Relaxed surfaces of Sc3Al5O12 (Ia-3d)

Miller indices refer to the conventional cell with roughly a = 11.7 Å. A slab's termination, or an adsorbate's site, needn't be the most stable one. Unless it was free, the lattice is the bulk crystal's, which may come from another functional.

A (210) slab (80 Al, 192 O and 48 Sc atoms), relaxed in r2SCAN with the first 128 atoms held:
320
Lattice="11.6707 0 0 0 26.0964 0 0 0 25.3715" pbc="T T F"
Al 0 7.829 10.729
Sc 5.835 7.829 10.729
Sc 0 20.877 10.729
Al 5.835 20.877 10.729
O 8.115 7.417 10.879
O 9.391 20.466 10.879
O 5.197 5.721 10.969
O 6.993 9.704 10.953
O 0.638 18.769 10.969
O 10.513 22.753 10.953
O 11.352 3.931 11.328
O 0.638 6.291 11.254
O 6.154 16.979 11.328
O 5.197 19.34 11.254
O 11.352 1.288 11.434
Sc 1.459 2.61 11.381
Al 4.377 2.61 11.381
Sc 7.294 2.61 11.381
Al 10.212 2.61 11.381
Sc 2.918 5.872 11.381
Al 8.753 5.872 11.381
Al 2.918 9.134 11.381
Al 8.753 9.134 11.381
Sc 2.918 12.396 11.381
Al 8.753 12.396 11.381
O 6.154 14.337 11.434
Al 1.459 15.658 11.381
Sc 4.377 15.658 11.381
Al 7.294 15.658 11.381
Sc 10.212 15.658 11.381
Sc 2.918 18.92 11.381
Al 8.753 18.92 11.381
Al 2.918 22.182 11.381
Al 8.753 22.182 11.381
Sc 2.918 25.444 11.381
Al 8.753 25.444 11.381
O 5.197 11.976 11.507
O 0.638 25.024 11.507
O 10.513 8.563 11.809
O 0.638 12.546 11.793
O 6.993 21.611 11.809
O 5.197 25.595 11.793
O 9.391 10.85 11.883
O 8.115 23.898 11.883
Sc 0 10.439 12.033
Al 5.835 10.439 12.033
Al 0 23.487 12.033
Sc 5.835 23.487 12.033
O 3.236 1.521 12.131
O 7.595 4.791 12.115
O 4.677 9.133 12.095
O 2.599 14.569 12.131
O 9.911 17.839 12.115
O 1.158 22.182 12.095
O 5.517 3.36 12.47
O 2.279 10.565 12.453
O 0.319 16.408 12.47
O 3.556 23.613 12.453
O 9.072 2.663 12.702
O 1.76 4.506 12.685
Al 0 5.219 12.686
Al 5.835 5.219 12.686
O 9.911 5.933 12.686
O 2.599 7.776 12.669
O 8.434 15.711 12.702
O 4.076 17.554 12.685
Al 0 18.267 12.686
Al 5.835 18.267 12.686
O 7.595 18.981 12.686
O 3.236 20.824 12.669
O 6.154 7.079 12.902
O 8.115 12.922 12.919
O 11.352 20.127 12.902
O 9.391 25.97 12.919
O 8.434 8.918 13.24
O 9.072 21.966 13.24
Sc 0 0 13.338
Al 5.835 0 13.338
O 6.993 1.305 13.277
O 4.076 5.648 13.256
Al 0 13.048 13.338
Sc 5.835 13.048 13.338
O 10.513 14.353 13.277
O 1.76 18.696 13.256
O 3.556 12.637 13.489
O 2.279 25.685 13.489
O 1.158 1.875 13.562
O 6.474 10.94 13.579
O 4.677 14.924 13.562
O 11.032 23.989 13.579
O 0.319 9.15 13.937
O 11.032 11.511 13.864
O 5.517 22.198 13.937
O 6.474 24.559 13.864
Al 2.918 1.305 13.991
Al 8.753 1.305 13.991
Al 2.918 4.567 13.991
Sc 8.753 4.567 13.991
O 0.319 6.508 14.044
Al 1.459 7.829 13.991
Sc 4.377 7.829 13.991
Al 7.294 7.829 13.991
Sc 10.212 7.829 13.991
Al 2.918 11.091 13.991
Sc 8.753 11.091 13.991
Al 2.918 14.353 13.991
Al 8.753 14.353 13.991
Al 2.918 17.615 13.991
Sc 8.753 17.615 13.991
O 5.517 19.556 14.044
Sc 1.459 20.877 13.991
Al 4.377 20.877 13.991
Sc 7.294 20.877 13.991
Al 10.212 20.877 13.991
Al 2.918 24.139 13.991
Sc 8.753 24.139 13.991
O 11.032 4.147 14.117
O 6.474 17.195 14.117
O 4.677 0.734 14.419
O 6.474 4.718 14.402
O 1.158 13.782 14.419
O 11.032 17.766 14.402
O 3.556 3.021 14.492
O 2.279 16.069 14.492
Al 0 2.61 14.643
Sc 5.835 2.61 14.643
Sc 0 15.658 14.643
Al 5.835 15.658 14.643
O 11.55 10.109 7.674
O 5.956 23.158 7.674
O 8.025 2.442 7.763
O 3.124 11.77 7.798
O 9.481 15.49 7.763
O 2.712 24.818 7.798
O 3.617 1.857 8.078
O 10.445 3.986 8.124
O 2.859 9.176 8.077
O 8.872 11.599 8.136
O 2.218 14.905 8.078
O 7.061 17.034 8.124
O 2.977 22.225 8.077
O 8.634 24.647 8.136
Al 11.52 2.662 8.229
Al 5.986 15.71 8.229
Sc 6.007 2.322 8.303
Sc 11.499 15.37 8.303
O 4.638 4.279 8.4
O 1.198 17.327 8.4
O 6.522 0.429 8.454
O 10.984 13.477 8.454
Al 2.945 0.287 8.588
O 10.944 1.134 8.596
Al 10.201 10.532 8.646
Sc 1.471 10.68 8.617
Al 2.89 13.335 8.588
O 6.562 14.182 8.596
Al 7.305 23.58 8.646
Sc 4.364 23.728 8.617
Sc 8.598 0.546 8.672
O 1.315 3.439 8.722
Al 3.126 3.422 8.725
Al 4.213 10.421 8.676
Sc 8.908 13.595 8.672
Al 2.709 16.47 8.725
O 4.52 16.488 8.722
Al 1.622 23.47 8.676
O 5.529 11.687 8.784
O 0.307 24.735 8.784
Al 8.732 3.706 8.863
O 1.807 6.196 8.926
O 6.778 6.583 8.852
Al 8.774 16.754 8.863
O 4.029 19.244 8.926
O 10.728 19.631 8.852
Sc 8.706 7.247 8.968
Al 2.48 7.794 9.005
O 5.557 9.172 9.004
Sc 7.143 10.591 9.035
Sc 8.8 20.296 8.968
Al 3.355 20.842 9.005
O 0.278 22.22 9.004
Sc 10.363 23.639 9.035
Al 5.832 5.192 9.337
Sc 11.66 5.385 9.335
O 10.821 7.215 9.292
Al 0.004 18.241 9.337
Sc 5.846 18.433 9.335
O 6.685 20.263 9.292
O 9.026 9.289 9.392
O 8.48 22.338 9.392
O 6.969 3.849 9.549
O 10.537 16.897 9.549
O 1.662 12.654 9.639
O 4.174 25.702 9.639
O 9.193 5.303 9.777
O 8.313 18.351 9.777
Al 0.028 0.005 9.947
O 1.773 0.746 9.939
Al 5.807 13.053 9.947
O 4.062 13.794 9.939
O 11.238 11.102 10.046
O 6.268 24.15 10.046
O 9.05 2.522 10.147
Al 11.616 12.981 10.111
O 8.456 15.57 10.147
Al 5.89 26.029 10.111
O 3.273 10.576 10.233
O 7.537 12.384 10.177
O 2.562 23.624 10.233
O 9.969 25.432 10.177
O 5.536 1.852 10.355
O 3.572 7.612 10.377
O 1.315 8.897 10.417
O 0.3 14.901 10.355
O 2.263 20.66 10.377
O 4.52 21.945 10.417
O 3.152 3.65 10.576
O 2.684 16.698 10.576
O 7.596 0.456 10.74
O 9.91 13.504 10.74
O 4.05 9.97 14.72
O 1.785 23.018 14.72
O 10.528 1.311 14.829
O 8.5 6.774 14.751
O 6.978 14.359 14.829
O 9.006 19.822 14.751
O 6.132 8.539 15.074
O 11.374 21.587 15.074
O 8.124 2.823 15.171
O 1.744 11.137 15.228
O 9.382 15.871 15.171
O 4.091 24.185 15.228
O 2.579 7.871 15.276
Al 0.029 10.417 15.336
Al 5.782 10.402 15.274
O 9.09 13.037 15.335
O 3.257 20.919 15.276
Al 0.053 23.451 15.274
Al 5.806 23.465 15.336
O 8.416 26.085 15.335
O 9.935 9.798 15.447
O 7.571 22.846 15.447
O 5.474 12.25 15.52
O 0.362 25.299 15.52
O 2.355 5.019 15.65
O 3.48 18.067 15.65
O 7.521 10.773 15.778
O 9.985 23.822 15.778
O 2.535 1.089 15.908
Sc 11.643 5.321 15.867
O 4.629 6.467 15.88
O 3.3 14.137 15.908
Sc 5.863 18.369 15.867
O 1.207 19.515 15.88
Al 5.904 5.275 15.973
Al 11.602 18.323 15.973
O 10.554 7.14 16.291
O 6.952 20.189 16.291
O 0.504 3.173 16.36
O 5.142 3.718 16.353
Sc 1.456 12.822 16.405
O 5.332 16.221 16.36
O 0.693 16.766 16.353
Sc 4.38 25.87 16.405
Sc 3.043 3.04 16.532
O 9.424 4.893 16.457
Al 2.909 6.662 16.528
Sc 7.352 12.715 16.454
Sc 2.793 16.088 16.532
O 8.082 17.941 16.457
Al 2.927 19.711 16.528
Sc 10.154 25.764 16.454
Al 8.677 6.744 16.576
O 11.494 11.706 16.606
Al 8.829 19.793 16.576
O 6.012 24.754 16.606
Sc 3.1 9.792 16.7
Al 10.182 12.785 16.724
Al 4.33 12.881 16.708
Sc 2.736 22.84 16.7
Al 7.324 25.833 16.724
Al 1.505 25.929 16.708
O 6.185 1.139 16.805
O 0.848 9.376 16.82
Al 8.779 10.039 16.791
O 11.321 14.187 16.805
O 4.987 22.424 16.82
Al 8.727 23.087 16.791
Al 8.53 3.34 16.878
O 6.976 6.25 16.946
Al 8.976 16.389 16.878
O 10.53 19.298 16.946
O 5.189 9.928 16.986
O 0.646 22.976 16.986
Al 0.242 7.856 17.083
Sc 5.656 8.003 17.096
Al 5.593 20.904 17.083
Sc 0.18 21.051 17.096
O 1.19 6.444 17.28
O 8.332 8.421 17.303
O 3.062 11.86 17.314
O 4.645 19.492 17.28
O 9.174 21.469 17.303
O 2.774 24.908 17.314
Al 11.279 2.115 17.399
Al 6.227 15.164 17.399
O 9.622 2.097 17.501
O 7.885 15.145 17.501
O 3.628 7.932 17.629
O 8.94 11.76 17.557
O 2.207 20.98 17.629
O 8.566 24.808 17.557
O 0.224 0.572 17.684
Al 5.719 2.626 17.676
O 5.611 13.621 17.684
Al 0.116 15.674 17.676
O 7.206 3.42 17.99
O 10.3 16.469 17.99
O 4.017 2.324 18.061
O 1.818 15.372 18.061

A (100) slab (40 Al, 96 O and 24 Sc atoms), relaxed in r2SCAN with the first 68 atoms held:
160
Lattice="11.6707 0 0 0 11.6707 0 0 0 26.5707" pbc="T T F"
O 9.911 0.319 11.188
O 1.76 5.517 11.188
O 7.595 6.154 11.188
O 4.076 11.352 11.188
O 0.638 1.76 11.508
O 11.032 4.076 11.508
O 5.197 7.595 11.508
O 6.474 9.911 11.508
Al 0 0 11.827
Al 5.835 0 11.827
Sc 2.918 1.459 11.827
Al 8.753 1.459 11.827
Al 2.918 4.377 11.827
Sc 8.753 4.377 11.827
Al 0 5.835 11.827
Al 5.835 5.835 11.827
Sc 2.918 7.294 11.827
Al 8.753 7.294 11.827
Al 2.918 10.212 11.827
Sc 8.753 10.212 11.827
O 5.197 1.76 12.145
O 6.474 4.076 12.145
O 0.638 7.595 12.145
O 11.032 9.911 12.145
O 7.595 0.319 12.465
O 4.076 5.517 12.465
O 9.911 6.154 12.465
O 1.76 11.352 12.465
O 9.391 2.599 12.985
O 2.279 3.236 12.985
O 8.115 8.434 12.985
O 3.556 9.072 12.985
Sc 0 2.918 13.285
Al 5.835 2.918 13.285
Al 0 8.753 13.285
Sc 5.835 8.753 13.285
O 11.352 0.638 13.586
O 0.319 5.197 13.586
O 6.154 6.474 13.586
O 5.517 11.032 13.586
O 3.236 1.158 14.106
O 8.434 4.677 14.106
O 2.599 6.993 14.106
O 9.072 10.513 14.106
O 6.993 2.279 14.425
O 4.677 3.556 14.425
O 10.513 8.115 14.425
O 1.158 9.391 14.425
Sc 1.459 0 14.744
Al 4.377 0 14.744
Sc 7.294 0 14.744
Al 10.212 0 14.744
Al 2.918 2.918 14.744
Al 8.753 2.918 14.744
Al 1.459 5.835 14.744
Sc 4.377 5.835 14.744
Al 7.294 5.835 14.744
Sc 10.212 5.835 14.744
Al 2.918 8.753 14.744
Al 8.753 8.753 14.744
O 1.158 2.279 15.063
O 10.513 3.556 15.063
O 4.677 8.115 15.063
O 6.993 9.391 15.063
O 9.072 1.158 15.383
O 2.599 4.677 15.383
O 8.434 6.993 15.383
O 3.236 10.513 15.383
O 0.299 0.88 7.717
Sc 0 2.918 7.699
O 11.372 4.955 7.717
O 5.537 6.716 7.717
Sc 5.835 8.753 7.699
O 6.134 10.79 7.717
O 8.503 1.176 8.328
O 3.168 4.66 8.328
O 9.003 7.011 8.328
O 2.668 10.495 8.328
O 4.609 2.14 8.604
O 7.062 3.696 8.604
O 1.226 7.975 8.604
O 10.445 9.531 8.604
Al 1.439 0.015 8.762
Al 10.232 5.82 8.762
Al 4.396 5.851 8.762
Al 7.274 11.655 8.762
Sc 4.367 0.116 9.011
Sc 7.304 5.719 9.011
Sc 1.469 5.952 9.011
Sc 10.202 11.554 9.011
Al 8.608 2.883 9.055
Al 3.063 2.953 9.055
Al 8.898 8.718 9.055
Al 2.772 8.788 9.055
O 10.439 2.495 9.185
O 1.232 3.34 9.185
O 7.067 8.33 9.185
O 4.604 9.176 9.185
O 2.561 1.157 9.52
O 9.11 4.679 9.52
O 3.274 6.992 9.52
O 8.396 10.514 9.52
O 6.178 0.592 10.017
O 5.493 5.243 10.017
O 11.328 6.428 10.017
O 0.342 11.078 10.017
Sc 5.835 2.918 10.126
Sc 0 8.753 10.126
Al 0 2.918 10.391
Al 5.835 8.753 10.391
O 8.077 2.599 10.726
O 3.594 3.237 10.726
O 9.429 8.434 10.726
O 2.241 9.072 10.726
O 5.61 0.495 15.865
O 6.06 5.341 15.865
O 0.225 6.33 15.865
O 11.446 11.176 15.865
Sc 5.835 2.918 16.194
Sc 0 8.753 16.194
Al 0 2.918 16.297
Al 5.835 8.753 16.297
O 3.568 2.556 16.555
O 8.103 3.279 16.555
O 2.267 8.392 16.555
O 9.403 9.114 16.555
O 10.805 1.835 17.33
O 0.866 4.001 17.33
O 6.701 7.67 17.33
O 4.969 9.836 17.33
Al 11.542 0.179 17.589
O 1.705 0.575 17.627
O 9.965 5.26 17.627
Al 0.129 5.656 17.589
Al 5.964 6.015 17.589
O 4.13 6.41 17.627
O 7.541 11.096 17.627
Al 5.706 11.491 17.589
Sc 8.634 1.399 17.695
Sc 3.037 4.437 17.695
Sc 8.872 7.234 17.695
Sc 2.798 10.272 17.695
O 6.197 1.59 17.896
O 5.473 4.246 17.896
O 11.309 7.425 17.896
O 0.362 10.081 17.896
Al 3.212 1.545 18.02
Al 8.459 4.29 18.02
Al 2.624 7.381 18.02
Al 9.047 10.125 18.02
O 4.081 0.086 18.379
O 7.59 5.75 18.379
O 1.754 5.921 18.379
O 9.916 11.585 18.379
Al 5.835 2.918 18.955
Al 0 8.753 18.955
O 3.892 2.789 19.133
O 7.779 3.047 19.133
O 1.944 8.624 19.133
O 9.727 8.882 19.133

A (211) slab (60 Al, 144 O and 36 Sc atoms), relaxed in r2SCAN with the first 104 atoms held:
240
Lattice="10.1071 0 0 0 16.5048 0 0 0 29.741" pbc="T T F"
O 0.853 1.696 11.816
O 5.907 6.557 11.816
O 5.169 9.271 11.946
O 0.116 15.486 11.946
Al 5.896 3.095 12.215
Al 0.842 5.158 12.215
Sc 5.896 11.347 12.215
Sc 0.842 13.41 12.215
O 0.116 9.045 12.338
O 5.169 15.712 12.338
O 4.2 3.107 12.631
O 9.254 5.145 12.631
O 6.275 1.47 12.728
O 1.221 6.783 12.728
O 2.169 11.702 12.695
O 7.222 13.055 12.695
O 9.623 11.586 12.762
O 4.569 13.171 12.762
O 1.8 3.9 12.955
O 6.854 4.352 12.955
O 2.516 8.929 13.186
O 7.569 15.828 13.186
O 8.886 2.431 13.283
O 3.832 5.822 13.283
O 2.148 0.226 13.446
Sc 4.211 1.032 13.406
Sc 9.265 7.221 13.406
O 7.201 8.026 13.446
Al 4.211 9.284 13.406
Al 9.265 15.473 13.406
O 4.569 10.909 13.934
O 9.623 13.848 13.934
Sc 0.842 2.063 14.001
Al 3.369 4.126 14.001
Al 8.423 4.126 14.001
Sc 5.896 6.189 14.001
Sc 0.842 10.316 14.001
Al 3.369 12.379 14.001
Al 8.423 12.379 14.001
Sc 5.896 14.442 14.001
O 7.222 10.909 14.068
O 2.169 13.848 14.068
O 9.644 0.226 14.556
Sc 7.58 1.032 14.597
Sc 2.527 7.221 14.597
O 4.59 8.026 14.556
Al 7.58 9.284 14.597
Al 2.527 15.473 14.597
O 2.906 2.431 14.719
O 7.959 5.822 14.719
O 9.276 8.929 14.816
O 4.222 15.828 14.816
O 9.991 3.9 15.047
O 4.938 4.352 15.047
O 2.169 11.586 15.241
O 7.222 13.171 15.241
O 5.517 1.47 15.274
O 0.463 6.783 15.274
O 9.623 11.702 15.307
O 4.569 13.055 15.307
O 7.591 3.107 15.371
O 2.538 5.145 15.371
O 1.569 9.045 15.665
O 6.622 15.712 15.665
Al 5.896 3.095 15.788
Al 0.842 5.158 15.788
Sc 5.896 11.347 15.788
Sc 0.842 13.41 15.788
O 6.622 9.271 16.056
O 1.569 15.486 16.056
O 0.831 1.696 16.186
O 5.885 6.557 16.186
Al 0 0 16.383
Al 5.054 0 16.383
Al 2.527 2.063 16.383
Al 7.58 6.189 16.383
Al 0 8.252 16.383
Al 5.054 8.252 16.383
Al 2.527 10.316 16.383
Al 7.58 14.442 16.383
O 4.222 9.948 16.581
O 9.276 14.809 16.581
O 8.539 1.019 16.711
O 3.485 7.234 16.711
Sc 9.265 3.095 16.979
Sc 4.211 5.158 16.979
Al 9.265 11.347 16.979
Al 4.211 13.41 16.979
O 3.485 0.793 17.102
O 8.539 7.46 17.102
O 7.569 11.36 17.396
O 2.516 13.397 17.396
O 2.885 3.333 17.526
O 5.538 3.449 17.46
O 0.484 4.803 17.46
O 7.939 4.919 17.526
O 9.644 9.722 17.493
O 4.59 15.035 17.493
O 5.169 12.153 17.72
O 0.116 12.605 17.72
O 5.885 0.677 17.951
O 0.831 7.576 17.951
O 2.148 10.683 18.048
O 7.201 14.074 18.048
Al 2.606 11.307 7.765
Al 7.659 13.45 7.765
O 0.917 11.361 7.9
O 5.971 13.396 7.9
O 2.905 9.677 8.14
O 8.566 12.089 8.141
O 3.513 12.669 8.141
O 7.959 15.08 8.14
O 8.747 1.341 8.211
O 3.694 6.911 8.211
O 0.826 3.11 8.515
O 5.879 5.143 8.515
Al 0.289 1.502 8.605
Al 5.343 6.75 8.605
O 5.658 10.583 8.602
O 0.605 14.174 8.602
O 8.901 8.76 8.653
O 3.847 15.998 8.653
Sc 0.772 9.558 8.942
Sc 5.826 15.199 8.942
Sc 7.612 10.44 9.148
Sc 2.558 14.317 9.148
O 3.916 2.648 9.236
O 8.97 5.605 9.236
Al 5.122 12.296 9.164
Al 0.069 12.461 9.164
Sc 7.441 1.93 9.485
Al 4.941 4.038 9.46
Al 9.995 4.215 9.46
Sc 2.388 6.323 9.485
O 0.89 0.224 9.592
Al 4.106 0.935 9.614
Al 9.159 7.317 9.614
O 5.943 8.028 9.592
Sc 4.318 9.396 9.656
Sc 9.371 15.361 9.656
O 5.866 0.664 9.884
O 0.813 7.588 9.884
O 9.687 10.829 10.033
O 4.633 13.929 10.033
O 6.686 12.17 10.277
O 1.633 12.587 10.277
O 8.875 3.28 10.475
O 6.251 3.474 10.524
O 1.198 4.779 10.524
O 3.822 4.972 10.475
O 2.084 9.731 10.591
O 4.231 11.325 10.561
O 9.285 13.432 10.561
O 7.137 15.026 10.591
O 8.247 0.796 10.936
O 3.193 7.456 10.936
O 3.213 1.007 11.149
O 8.267 7.245 11.149
Al 2.559 11.339 11.061
Al 7.612 13.419 11.061
Sc 2.61 3.011 11.169
Sc 7.664 5.242 11.169
O 7.55 9.863 11.26
O 2.496 14.894 11.26
Al 1.648 0.022 11.608
Al 6.701 8.231 11.608
Al 9.223 10.315 11.638
Al 4.17 14.442 11.638
Al 9.26 2.013 11.663
Al 4.207 6.239 11.663
Al 1.679 8.3 11.692
Al 6.732 16.457 11.692
Al 7.555 0.984 18.131
Al 2.502 7.269 18.131
O 5.573 8.437 18.181
Sc 7.573 9.311 18.172
Sc 2.519 15.446 18.172
O 0.519 16.32 18.181
O 7.884 2.623 18.646
O 2.831 5.63 18.646
O 0.441 2.66 18.788
Al 1.657 4.111 18.798
Al 6.71 4.141 18.798
O 5.495 5.592 18.788
Al 6.771 12.34 18.783
Al 1.717 12.417 18.783
Sc 4.041 2.172 18.922
Sc 9.095 6.08 18.922
Sc 4.297 10.357 18.901
Sc 9.351 14.4 18.901
O 3.007 8.514 19.199
O 8.061 16.243 19.199
Al 0.817 1.029 19.411
Al 5.87 7.224 19.411
Sc 0.999 9.485 19.422
Sc 6.052 15.272 19.422
O 2.547 0.704 19.541
O 7.601 7.548 19.541
O 6.361 10.625 19.523
O 1.307 14.132 19.523
O 3.307 12.121 19.748
O 8.36 12.637 19.748
O 2.928 3.515 20.019
O 7.982 4.737 20.019
O 0.838 11.43 20.05
O 5.892 13.328 20.05
O 5.572 3.348 20.109
O 0.519 4.904 20.109
O 9.039 9.756 20.098
O 3.986 15.001 20.098
Sc 9.05 3.031 20.333
Sc 3.996 5.221 20.333
Al 9.312 11.457 20.693
Al 4.258 13.301 20.693
O 9.846 1.135 20.753
O 4.792 7.118 20.753
O 4.617 1.027 21.012
O 9.67 7.225 21.012
Al 3.358 8.297 20.979
Al 8.341 8.383 20.973
O 4.391 9.804 21.01
O 9.444 14.953 21.01
Al 3.287 16.374 20.973
Al 8.412 16.461 20.979
Al 5.981 2.001 21.112
Al 0.927 6.252 21.112
O 1.864 9.307 21.299
O 6.918 15.45 21.299
O 7.611 1.714 21.405
O 2.557 6.539 21.405
Al 6.074 10.285 21.372
Al 1.021 14.472 21.372
Sc 2.389 11.466 21.691
Sc 7.442 13.291 21.691
O 7.055 8.955 21.896
O 2.001 15.802 21.896
O 6.292 11.807 22.143
O 1.239 12.95 22.143
O 8.87 12.048 22.23
O 3.817 12.709 22.23
